Relaxed point defects in Zr6Ga2C (P21/c)

Each is one defect in a periodic cell, named by the atoms that it adds and removes. Nearby atoms may have rearranged, and its site needn't be the most stable one. Unless it was free, the lattice is the bulk crystal's, which may come from another functional.

Fe in place of one Zr atom (C8FeGa16Zr47, net moment 4.5 μB), relaxed in r2SCAN:
72
Lattice="-11.5834 0 0.0138 -5.5952 7.0729 8.7165 22.7737 0 -17.4467" pbc="T T T"
Zr 10.576 0.195 -15.219
Zr 16.385 0.162 -15.184
Zr 7.56 1.432 -13.496
Zr 13.335 1.405 -13.476
Zr 10.37 2.34 -12.693
Zr 16.121 2.359 -12.702
Ga 8.862 0.797 -10.941
Ga 14.647 0.798 -10.936
Zr 13.54 3.349 -10.883
Ga 16.713 4.324 -10.868
Zr 7.771 3.348 -10.849
Ga 10.899 4.327 -10.837
Zr 4.755 2.122 -9.137
Zr 10.551 2.114 -9.138
Zr 9.383 5.943 -9.098
Zr 15.254 5.913 -9.125
C -0.187 0.002 -8.69
C 5.598 0.017 -8.714
Zr 1.762 1.18 -8.298
Zr 7.545 1.191 -8.314
Zr 6.447 4.942 -8.288
Zr 12.235 4.978 -8.307
Ga 0.261 2.767 -6.582
Ga 6.062 2.758 -6.577
Zr 3.437 3.747 -6.554
Zr 9.221 3.784 -6.597
Zr -0.809 0.202 -6.475
Zr 4.975 0.204 -6.483
Ga 2.34 6.296 -6.488
Ga 8.1 6.369 -6.548
Zr -3.833 1.432 -4.772
Zr 1.942 1.434 -4.773
Zr 0.848 4.724 -4.752
Zr 6.63 4.754 -4.777
C 8.589 3.561 -4.382
C 2.789 3.544 -4.331
Zr -1.046 2.364 -3.954
Zr 4.741 2.366 -3.933
Zr 3.634 5.654 -3.911
Zr 9.428 5.671 -3.943
Ga -2.54 0.797 -2.217
Ga 3.251 0.78 -2.237
Zr -3.623 3.358 -2.151
Zr 0.628 6.894 -2.224
Zr 6.431 6.856 -2.211
Zr 2.155 3.303 -2.114
Ga -0.461 4.329 -2.131
Ga 5.319 4.306 -2.103
Zr -0.776 2.095 -0.45
Zr -6.715 2.094 -0.38
Zr -1.944 5.897 -0.387
Zr 3.848 5.908 -0.394
C -11.547 0.008 0.021
C -5.831 0.012 0.021
Fe -9.773 0.965 0.315
Zr -3.855 1.181 0.396
Zr -4.943 4.958 0.443
Zr 0.856 4.992 0.42
Ga -10.996 2.699 2.025
Ga -5.361 2.739 2.132
Zr -8.032 3.691 2.115
Zr -2.107 3.705 2.134
Ga -9.032 6.29 2.241
Ga -3.241 6.275 2.236
Zr -10.548 4.686 3.93
Zr -4.732 4.694 3.948
C -14.373 3.529 4.364
C -8.589 3.539 4.352
Zr -7.756 5.647 4.791
Zr -1.955 5.638 4.79
Zr -10.776 6.881 6.508
Zr -4.93 6.867 6.524

Fe in place of one Ga atom (C8FeGa15Zr48, net moment 5.6 μB), relaxed in r2SCAN:
72
Lattice="-11.5834 0 0.0138 -5.5952 7.0729 8.7165 22.7737 0 -17.4467" pbc="T T T"
Zr 10.554 0.205 -15.243
Zr 16.347 0.184 -15.235
Zr 7.547 1.427 -13.541
Zr 13.337 1.397 -13.513
C 8.402 3.522 -13.069
C 14.164 3.519 -13.097
Zr 16.119 2.357 -12.707
Zr 10.305 2.217 -12.571
Ga 14.67 0.787 -10.955
Fe 8.762 0.775 -10.925
Zr 7.77 3.188 -10.866
Zr 13.554 3.326 -10.874
Ga 10.935 4.31 -10.852
Ga 16.733 4.3 -10.862
Zr 10.496 2.065 -9.194
Zr 4.718 2.132 -9.103
Zr 9.44 5.885 -9.133
Zr 15.219 5.883 -9.146
C -0.169 0.003 -8.685
C 5.577 0.014 -8.69
C 11.386 7.058 -8.739
Zr 1.754 1.179 -8.289
Zr 7.531 1.182 -8.302
Zr 12.225 4.945 -8.301
Zr 6.431 4.956 -8.309
Ga 0.268 2.75 -6.569
Ga 6.064 2.762 -6.578
Zr 9.231 3.741 -6.585
Zr -0.822 0.201 -6.483
Zr 4.951 0.2 -6.467
Zr 3.447 3.763 -6.545
Ga 2.325 6.286 -6.515
Ga 8.12 6.277 -6.516
Zr -3.821 1.437 -4.775
Zr 1.988 1.449 -4.783
Zr 0.874 4.726 -4.754
Zr 6.651 4.725 -4.76
C 8.603 3.547 -4.368
C 2.814 3.587 -4.335
Zr 9.451 5.657 -3.953
Zr -1.031 2.377 -3.945
Zr 4.766 2.373 -3.947
Zr 3.68 5.763 -3.903
Ga -2.53 0.781 -2.24
Ga 3.246 0.783 -2.242
Zr 6.459 6.856 -2.204
Zr 0.635 6.957 -2.204
Zr -3.624 3.345 -2.135
Zr 2.211 3.369 -2.125
Ga -0.428 4.349 -2.126
Ga 5.326 4.32 -2.107
Zr 3.848 6.028 -0.493
Zr -6.644 2.093 -0.424
Zr -0.856 2.12 -0.429
Zr -1.95 5.898 -0.394
Zr -9.645 1.167 0.387
Zr -3.85 1.18 0.386
Zr 0.827 4.978 0.446
Zr -4.945 4.966 0.455
Ga -11.108 2.741 2.132
Ga -5.355 2.746 2.123
Zr -7.984 3.743 2.123
Zr -2.131 3.738 2.172
Ga -9.05 6.291 2.249
Ga -3.264 6.282 2.25
Zr -10.556 4.694 3.957
Zr -4.742 4.694 3.965
Zr -7.745 5.629 4.781
Zr -1.954 5.629 4.802
Zr -10.757 6.858 6.485
Zr -4.994 6.886 6.462
C -5.607 7.069 8.69

Fe in place of one C atom (C7FeGa16Zr48, net moment 2.5 μB), relaxed in r2SCAN:
72
Lattice="-11.5834 0 0.0138 -5.5952 7.0729 8.7165 22.7737 0 -17.4467" pbc="T T T"
Fe 11.622 0.006 -17.115
Zr 16.304 0.21 -15.268
Zr 10.433 0.197 -14.97
Zr 7.54 1.408 -13.506
Zr 13.348 1.45 -13.508
C 14.196 3.552 -13.056
Zr 16.13 2.336 -12.686
Zr 10.334 2.368 -12.667
Ga 14.615 0.792 -10.951
Ga 8.859 0.759 -10.946
Zr 7.744 3.288 -10.895
Ga 16.698 4.296 -10.867
Zr 13.554 3.356 -10.849
Ga 10.903 4.341 -10.834
Zr 4.736 2.069 -9.155
Zr 10.503 2.124 -9.144
Zr 9.363 5.975 -9.132
Zr 15.304 5.844 -9.044
C 11.37 0.006 -8.75
Zr 6.53 4.632 -8.351
Zr 1.727 1.179 -8.335
Zr 7.527 1.163 -8.319
Zr 12.203 4.967 -8.306
Ga 0.257 2.741 -6.592
Zr 3.363 3.679 -6.59
Zr 9.26 3.818 -6.573
Ga 7.998 6.375 -6.648
Zr 4.962 0.14 -6.484
Zr -0.84 0.176 -6.515
Ga 5.993 2.667 -6.543
Ga 2.272 6.254 -6.474
Zr -3.82 1.443 -4.771
Zr 1.917 1.405 -4.77
Zr 0.785 4.717 -4.773
Zr 6.644 4.719 -4.822
C 2.777 3.519 -4.404
C 8.585 3.559 -4.374
Zr 4.747 2.353 -3.999
Zr -1.046 2.34 -3.946
Zr 3.595 5.627 -3.924
Zr 9.406 5.672 -3.94
Ga 3.305 0.824 -2.268
Zr 6.387 6.898 -2.262
Ga -2.483 0.779 -2.154
Zr 2.152 3.399 -2.207
Ga 5.349 4.341 -2.195
Zr 0.625 6.855 -2.226
Zr -3.619 3.324 -2.141
Ga -0.492 4.33 -2.139
Zr -6.549 2.131 -0.48
Zr -0.782 2.185 -0.387
Zr 3.832 5.847 -0.414
Zr -1.958 5.889 -0.398
C -0.005 7.047 0.003
Zr -3.814 1.135 0.405
Zr -9.29 1.623 0.424
Zr -4.95 4.971 0.4
Zr 0.849 4.953 0.431
Ga -5.272 2.749 2.1
Zr -2.215 3.738 2.127
Ga -11.194 2.73 2.157
Zr -7.842 3.819 2.211
Ga -3.282 6.293 2.219
Ga -9.071 6.302 2.258
Zr -4.778 4.727 3.95
Zr -10.513 4.704 3.98
C -2.818 3.536 4.339
Zr -1.984 5.645 4.788
Zr -7.737 5.681 4.831
Zr -4.878 6.844 6.544
Zr -10.74 6.875 6.49
C -11.371 7.071 8.693
